Relaxed structures from a DFT study of the etch step *NbOF2 + *F → NbOF3(g) (the Nb is an adatom, and takes F from the terrace) on Nb(110) with 0.8 F per nm² on its terrace

They can include metastable forms and reference structures, such as a clean host or a free molecule. Learned potentials proposed many of the starting structures, and made any amorphous part.

A slab (3 F, 65 Nb and 1 O atoms), relaxed in r2SCAN+rVV10 with the first 32 atoms held:
69
Lattice="11.4108 0 0 -3.8036 10.7582 0 0 0 22.5" pbc="T T F"
Nb 0.951 1.345 6
Nb 3.804 1.345 6
Nb 6.656 1.345 6
Nb 9.509 1.345 6
Nb 0 4.034 6
Nb 2.853 4.034 6
Nb 5.705 4.034 6
Nb 8.558 4.034 6
Nb -0.951 6.724 6
Nb 1.902 6.724 6
Nb 4.755 6.724 6
Nb 7.607 6.724 6
Nb -1.902 9.413 6
Nb 0.951 9.413 6
Nb 3.804 9.413 6
Nb 6.656 9.413 6
Nb 0 0 8.329
Nb 2.853 0 8.329
Nb 5.705 0 8.329
Nb 8.558 0 8.329
Nb -0.951 2.69 8.329
Nb 1.902 2.69 8.329
Nb 4.755 2.69 8.329
Nb 7.607 2.69 8.329
Nb -1.902 5.379 8.329
Nb 0.951 5.379 8.329
Nb 3.804 5.379 8.329
Nb 6.656 5.379 8.329
Nb -2.853 8.069 8.329
Nb 0 8.069 8.329
Nb 2.853 8.069 8.329
Nb 5.705 8.069 8.329
Nb 0.949 1.357 10.629
Nb -0.954 6.732 10.636
Nb 4.765 6.701 10.622
Nb 7.649 6.684 10.649
Nb -1.898 9.423 10.634
Nb 6.702 9.42 10.608
Nb 6.674 1.336 10.675
Nb 9.518 1.34 10.668
Nb 3.8 1.367 10.661
Nb -0.018 4.042 10.667
Nb 2.838 4.047 10.684
Nb 5.716 4.027 10.716
Nb 8.55 4.024 10.694
Nb 1.873 6.732 10.679
Nb 0.935 9.428 10.676
Nb 3.813 9.404 10.672
Nb 5.879 8.072 12.716
Nb 0.043 0.013 12.9
Nb 2.803 0.045 12.912
Nb 5.645 0.07 12.874
Nb 4.844 2.631 12.866
Nb 7.675 2.626 12.935
Nb 10.476 2.636 12.874
Nb -1.877 5.378 12.91
Nb 0.822 5.492 12.934
Nb -2.8 8.07 12.886
Nb -0.096 8.142 12.923
Nb 2.88 8.103 12.93
Nb 1.857 2.705 12.96
Nb 3.752 5.405 13.033
Nb 4.782 10.622 13.037
Nb 6.699 5.368 13.21
F 2.249 4.386 14.293
O 4.387 8.722 14.262
Nb 4.809 6.904 14.999
F 6.433 5.693 15.292
F 3.911 6.398 16.589

A slab (3 F, 65 Nb and 1 O atoms), relaxed in r2SCAN+rVV10 with the first 32 atoms held:
69
Lattice="11.4108 0 0 -3.8036 10.7582 0 0 0 22.5" pbc="T T F"
Nb 0.951 1.345 6
Nb 3.804 1.345 6
Nb 6.656 1.345 6
Nb 9.509 1.345 6
Nb 0 4.034 6
Nb 2.853 4.034 6
Nb 5.705 4.034 6
Nb 8.558 4.034 6
Nb -0.951 6.724 6
Nb 1.902 6.724 6
Nb 4.755 6.724 6
Nb 7.607 6.724 6
Nb -1.902 9.413 6
Nb 0.951 9.413 6
Nb 3.804 9.413 6
Nb 6.656 9.413 6
Nb 0 0 8.329
Nb 2.853 0 8.329
Nb 5.705 0 8.329
Nb 8.558 0 8.329
Nb -0.951 2.69 8.329
Nb 1.902 2.69 8.329
Nb 4.755 2.69 8.329
Nb 7.607 2.69 8.329
Nb -1.902 5.379 8.329
Nb 0.951 5.379 8.329
Nb 3.804 5.379 8.329
Nb 6.656 5.379 8.329
Nb -2.853 8.069 8.329
Nb 0 8.069 8.329
Nb 2.853 8.069 8.329
Nb 5.705 8.069 8.329
Nb 0.94 1.362 10.632
Nb 3.8 1.373 10.649
Nb 4.771 6.713 10.622
Nb -1.919 9.436 10.64
Nb 6.69 9.424 10.623
Nb 6.669 1.333 10.675
Nb 9.508 1.338 10.685
Nb 0.008 4.028 10.661
Nb 2.839 4.04 10.653
Nb 5.737 4.022 10.686
Nb 8.568 4.018 10.676
Nb -0.944 6.731 10.659
Nb 1.88 6.726 10.681
Nb 7.664 6.681 10.653
Nb 0.919 9.438 10.688
Nb 3.807 9.405 10.684
Nb 5.885 8.058 12.746
Nb 11.391 0.045 12.92
Nb 2.754 0.08 12.912
Nb 5.59 0.113 12.851
Nb 7.663 2.64 12.917
Nb -0.893 2.653 12.891
Nb 1.891 2.718 12.923
Nb 4.797 2.684 12.896
Nb -1.828 5.328 12.862
Nb 3.838 5.37 12.874
Nb -2.804 8.073 12.889
Nb -0.151 8.189 12.935
Nb 0.977 5.433 12.992
Nb 2.873 8.078 12.987
Nb 4.747 10.578 13.059
Nb 6.756 5.333 13.169
F 1.217 7.197 14.302
O 4.394 8.682 14.266
Nb 4.822 6.818 14.975
F 6.429 5.638 15.28
F 3.592 6.867 16.423

A slab (3 F, 65 Nb and 1 O atoms), relaxed in r2SCAN+rVV10 with the first 32 atoms held:
69
Lattice="11.4108 0 0 -3.8036 10.7582 0 0 0 22.5" pbc="T T F"
Nb 0.951 1.345 6
Nb 3.804 1.345 6
Nb 6.656 1.345 6
Nb 9.509 1.345 6
Nb 0 4.034 6
Nb 2.853 4.034 6
Nb 5.705 4.034 6
Nb 8.558 4.034 6
Nb -0.951 6.724 6
Nb 1.902 6.724 6
Nb 4.755 6.724 6
Nb 7.607 6.724 6
Nb -1.902 9.413 6
Nb 0.951 9.413 6
Nb 3.804 9.413 6
Nb 6.656 9.413 6
Nb 0 0 8.329
Nb 2.853 0 8.329
Nb 5.705 0 8.329
Nb 8.558 0 8.329
Nb -0.951 2.69 8.329
Nb 1.902 2.69 8.329
Nb 4.755 2.69 8.329
Nb 7.607 2.69 8.329
Nb -1.902 5.379 8.329
Nb 0.951 5.379 8.329
Nb 3.804 5.379 8.329
Nb 6.656 5.379 8.329
Nb -2.853 8.069 8.329
Nb 0 8.069 8.329
Nb 2.853 8.069 8.329
Nb 5.705 8.069 8.329
Nb 5.689 4.037 10.634
Nb 4.71 6.753 10.643
Nb 7.602 6.766 10.611
Nb -1.876 9.412 10.634
Nb 3.808 9.416 10.636
Nb 6.675 9.416 10.631
Nb 3.817 1.34 10.686
Nb 6.669 1.317 10.673
Nb 9.523 1.332 10.673
Nb 0.961 1.361 10.656
Nb 8.544 4.048 10.671
Nb -0.025 4.053 10.666
Nb 2.84 4.06 10.727
Nb -0.955 6.721 10.67
Nb 1.894 6.717 10.687
Nb 0.949 9.401 10.668
Nb 6.599 5.558 12.746
Nb -0.892 2.667 12.881
Nb 7.65 2.698 12.937
Nb 1.781 2.763 12.899
Nb 0.864 5.427 12.927
Nb -2.814 8.09 12.903
Nb -0.051 8.064 12.919
Nb 2.826 8.098 12.899
Nb 5.675 8.138 12.887
Nb -3.752 10.727 12.865
Nb 2.024 10.688 12.9
Nb 4.854 10.687 12.918
Nb 4.795 2.623 12.987
Nb -0.923 10.742 12.966
Nb 9.362 5.366 13.05
Nb 3.802 5.459 13.196
F 3.183 1.745 14.279
O 7.717 4.334 14.256
Nb 5.867 4.082 14.97
F 4.074 5.082 15.243
F 5.763 3.393 16.734

A slab (3 F, 65 Nb and 1 O atoms), relaxed in r2SCAN+rVV10 with the first 32 atoms held:
69
Lattice="11.4108 0 0 -3.8036 10.7582 0 0 0 22.5" pbc="T T F"
Nb 0.951 1.345 6
Nb 3.804 1.345 6
Nb 6.656 1.345 6
Nb 9.509 1.345 6
Nb 0 4.034 6
Nb 2.853 4.034 6
Nb 5.705 4.034 6
Nb 8.558 4.034 6
Nb -0.951 6.724 6
Nb 1.902 6.724 6
Nb 4.755 6.724 6
Nb 7.607 6.724 6
Nb -1.902 9.413 6
Nb 0.951 9.413 6
Nb 3.804 9.413 6
Nb 6.656 9.413 6
Nb 0 0 8.329
Nb 2.853 0 8.329
Nb 5.705 0 8.329
Nb 8.558 0 8.329
Nb -0.951 2.69 8.329
Nb 1.902 2.69 8.329
Nb 4.755 2.69 8.329
Nb 7.607 2.69 8.329
Nb -1.902 5.379 8.329
Nb 0.951 5.379 8.329
Nb 3.804 5.379 8.329
Nb 6.656 5.379 8.329
Nb -2.853 8.069 8.329
Nb 0 8.069 8.329
Nb 2.853 8.069 8.329
Nb 5.705 8.069 8.329
Nb 5.689 4.039 10.635
Nb 4.71 6.753 10.645
Nb 7.602 6.765 10.611
Nb -1.876 9.412 10.636
Nb 3.808 9.417 10.635
Nb 6.676 9.416 10.632
Nb 3.817 1.34 10.686
Nb 6.668 1.318 10.671
Nb 9.523 1.333 10.672
Nb 0.961 1.361 10.658
Nb 8.545 4.048 10.67
Nb -0.025 4.053 10.666
Nb 2.839 4.059 10.728
Nb -0.954 6.72 10.668
Nb 1.895 6.717 10.686
Nb 0.95 9.401 10.667
Nb 6.603 5.555 12.742
Nb -0.893 2.67 12.881
Nb 7.648 2.7 12.934
Nb 1.782 2.766 12.902
Nb 0.862 5.429 12.928
Nb -2.812 8.087 12.903
Nb -0.05 8.064 12.92
Nb 2.827 8.099 12.898
Nb 5.677 8.136 12.884
Nb -3.754 10.729 12.864
Nb 2.026 10.685 12.9
Nb 4.855 10.69 12.918
Nb 4.793 2.623 12.985
Nb 9.365 5.37 13.05
Nb -0.921 10.742 12.966
Nb 3.802 5.457 13.198
F 3.183 1.742 14.28
O 7.708 4.33 14.262
Nb 5.859 4.071 14.971
F 4.084 5.102 15.246
F 5.684 3.315 16.702

A molecule (3 F, 1 Nb and 1 O atoms), relaxed in r2SCAN+rVV10:
5
pbc="F F F"
Nb 0 0.002 0
O 0.351 1.651 -0.113
F 1.583 -0.888 0.412
F -1.264 -0.216 1.351
F -0.67 -0.548 -1.649

A slab (3 F, 65 Nb and 1 O atoms), relaxed in r2SCAN+rVV10 with the first 32 atoms held:
69
Lattice="11.4108 0 0 -3.8036 10.7582 0 0 0 22.5" pbc="T T F"
Nb 0.951 1.345 6
Nb 3.804 1.345 6
Nb 6.656 1.345 6
Nb 9.509 1.345 6
Nb 0 4.034 6
Nb 2.853 4.034 6
Nb 5.705 4.034 6
Nb 8.558 4.034 6
Nb -0.951 6.724 6
Nb 1.902 6.724 6
Nb 4.755 6.724 6
Nb 7.607 6.724 6
Nb -1.902 9.413 6
Nb 0.951 9.413 6
Nb 3.804 9.413 6
Nb 6.656 9.413 6
Nb 0 0 8.329
Nb 2.853 0 8.329
Nb 5.705 0 8.329
Nb 8.558 0 8.329
Nb -0.951 2.69 8.329
Nb 1.902 2.69 8.329
Nb 4.755 2.69 8.329
Nb 7.607 2.69 8.329
Nb -1.902 5.379 8.329
Nb 0.951 5.379 8.329
Nb 3.804 5.379 8.329
Nb 6.656 5.379 8.329
Nb -2.853 8.069 8.329
Nb 0 8.069 8.329
Nb 2.853 8.069 8.329
Nb 5.705 8.069 8.329
Nb 5.687 3.966 10.611
Nb 8.611 4 10.644
Nb 7.663 6.763 10.588
Nb -1.902 9.427 10.637
Nb 6.663 1.339 10.681
Nb 9.522 1.323 10.68
Nb 0.944 1.359 10.66
Nb 3.792 1.369 10.666
Nb 2.845 4.042 10.692
Nb 0.006 4.05 10.693
Nb -0.946 6.718 10.679
Nb 1.89 6.719 10.678
Nb 4.742 6.733 10.663
Nb 0.937 9.421 10.658
Nb 3.805 9.424 10.689
Nb 6.662 9.41 10.66
Nb 6.749 5.336 12.625
Nb 2.76 8.107 12.848
Nb 2.849 0.054 12.885
Nb 5.675 0.093 12.852
Nb -0.875 2.65 12.902
Nb 1.948 2.73 12.881
Nb -2.842 8.078 12.859
Nb -0.061 8.069 12.884
Nb 4.823 10.682 12.948
Nb 7.625 10.704 12.898
Nb 0.909 5.428 12.956
Nb 3.841 5.472 13.02
Nb 5.698 7.978 13.027
Nb 7.762 2.594 13.056
Nb 4.77 2.752 13.108
Nb 9.454 5.352 13.182
O 5.465 6.198 14.234
Nb 6.838 4.717 14.939
F 5.061 3.607 15.073
F 7.572 2.85 15.211
F 8.723 5.375 15.319

A slab (3 F, 65 Nb and 1 O atoms), relaxed in r2SCAN+rVV10 with the first 32 atoms held:
69
Lattice="11.4108 0 0 -3.8036 10.7582 0 0 0 22.5" pbc="T T F"
Nb 0.951 1.345 6
Nb 3.804 1.345 6
Nb 6.656 1.345 6
Nb 9.509 1.345 6
Nb 0 4.034 6
Nb 2.853 4.034 6
Nb 5.705 4.034 6
Nb 8.558 4.034 6
Nb -0.951 6.724 6
Nb 1.902 6.724 6
Nb 4.755 6.724 6
Nb 7.607 6.724 6
Nb -1.902 9.413 6
Nb 0.951 9.413 6
Nb 3.804 9.413 6
Nb 6.656 9.413 6
Nb 0 0 8.329
Nb 2.853 0 8.329
Nb 5.705 0 8.329
Nb 8.558 0 8.329
Nb -0.951 2.69 8.329
Nb 1.902 2.69 8.329
Nb 4.755 2.69 8.329
Nb 7.607 2.69 8.329
Nb -1.902 5.379 8.329
Nb 0.951 5.379 8.329
Nb 3.804 5.379 8.329
Nb 6.656 5.379 8.329
Nb -2.853 8.069 8.329
Nb 0 8.069 8.329
Nb 2.853 8.069 8.329
Nb 5.705 8.069 8.329
Nb 9.502 1.348 10.646
Nb 0.93 1.359 10.629
Nb 2.852 4.019 10.636
Nb 4.794 6.728 10.621
Nb -1.918 9.41 10.649
Nb 3.808 1.338 10.66
Nb 6.658 1.32 10.654
Nb -0.013 4.045 10.661
Nb 5.758 3.995 10.683
Nb 8.563 4.036 10.677
Nb -0.958 6.72 10.679
Nb 1.898 6.722 10.674
Nb 7.622 6.713 10.693
Nb 0.94 9.413 10.676
Nb 3.805 9.419 10.664
Nb 6.631 9.409 10.685
Nb 3.819 5.261 12.755
Nb 2.822 0.024 12.88
Nb 5.646 0.01 12.928
Nb 11.373 0.033 12.854
Nb 4.829 2.6 12.95
Nb 7.676 2.603 12.899
Nb -0.904 2.691 12.895
Nb 1.807 2.695 12.875
Nb -1.853 5.348 12.946
Nb 2.81 7.997 12.948
Nb 8.564 8.034 12.863
Nb -0.131 8.134 12.892
Nb 4.714 10.724 12.888
Nb 1.008 5.432 13.05
Nb 6.797 5.305 13.125
Nb 5.62 8.035 13.06
O 2.587 6.328 14.28
F 4.159 4.128 14.644
Nb 4.577 6.295 14.921
F 6.376 5.369 15.229
F 5.559 8.01 15.292

A slab (3 F, 65 Nb and 1 O atoms), relaxed in r2SCAN+rVV10 with the first 32 atoms held:
69
Lattice="11.4108 0 0 -3.8036 10.7582 0 0 0 22.5" pbc="T T F"
Nb 0.951 1.345 6
Nb 3.804 1.345 6
Nb 6.656 1.345 6
Nb 9.509 1.345 6
Nb 0 4.034 6
Nb 2.853 4.034 6
Nb 5.705 4.034 6
Nb 8.558 4.034 6
Nb -0.951 6.724 6
Nb 1.902 6.724 6
Nb 4.755 6.724 6
Nb 7.607 6.724 6
Nb -1.902 9.413 6
Nb 0.951 9.413 6
Nb 3.804 9.413 6
Nb 6.656 9.413 6
Nb 0 0 8.329
Nb 2.853 0 8.329
Nb 5.705 0 8.329
Nb 8.558 0 8.329
Nb -0.951 2.69 8.329
Nb 1.902 2.69 8.329
Nb 4.755 2.69 8.329
Nb 7.607 2.69 8.329
Nb -1.902 5.379 8.329
Nb 0.951 5.379 8.329
Nb 3.804 5.379 8.329
Nb 6.656 5.379 8.329
Nb -2.853 8.069 8.329
Nb 0 8.069 8.329
Nb 2.853 8.069 8.329
Nb 5.705 8.069 8.329
Nb 0.941 1.341 10.644
Nb 3.79 1.36 10.639
Nb 0.014 4.031 10.649
Nb -0.946 6.724 10.65
Nb 7.651 6.76 10.606
Nb -1.912 9.424 10.632
Nb 0.941 9.435 10.65
Nb 9.504 1.324 10.691
Nb 6.66 1.358 10.706
Nb 2.856 4.028 10.676
Nb 5.697 3.999 10.664
Nb 8.605 4.001 10.653
Nb 1.885 6.724 10.68
Nb 4.746 6.724 10.687
Nb 3.803 9.42 10.691
Nb 6.652 9.411 10.664
Nb 6.831 5.394 12.74
Nb 2.83 0.036 12.88
Nb 5.675 0.074 12.853
Nb -0.892 2.635 12.897
Nb 1.906 2.707 12.854
Nb -1.824 5.332 12.932
Nb 0.892 5.414 12.925
Nb -2.835 8.082 12.91
Nb -0.069 8.102 12.898
Nb 2.739 8.115 12.851
Nb 4.794 10.695 12.944
Nb 7.618 10.695 12.901
Nb 4.717 2.722 13.018
Nb 3.821 5.442 13.013
Nb 5.699 7.977 13.022
Nb 7.723 2.659 13.149
O 5.365 6.196 14.243
F 4.762 3.679 14.987
Nb 6.559 4.708 15.11
F 7.246 2.815 15.275
F 7.745 5.587 16.277
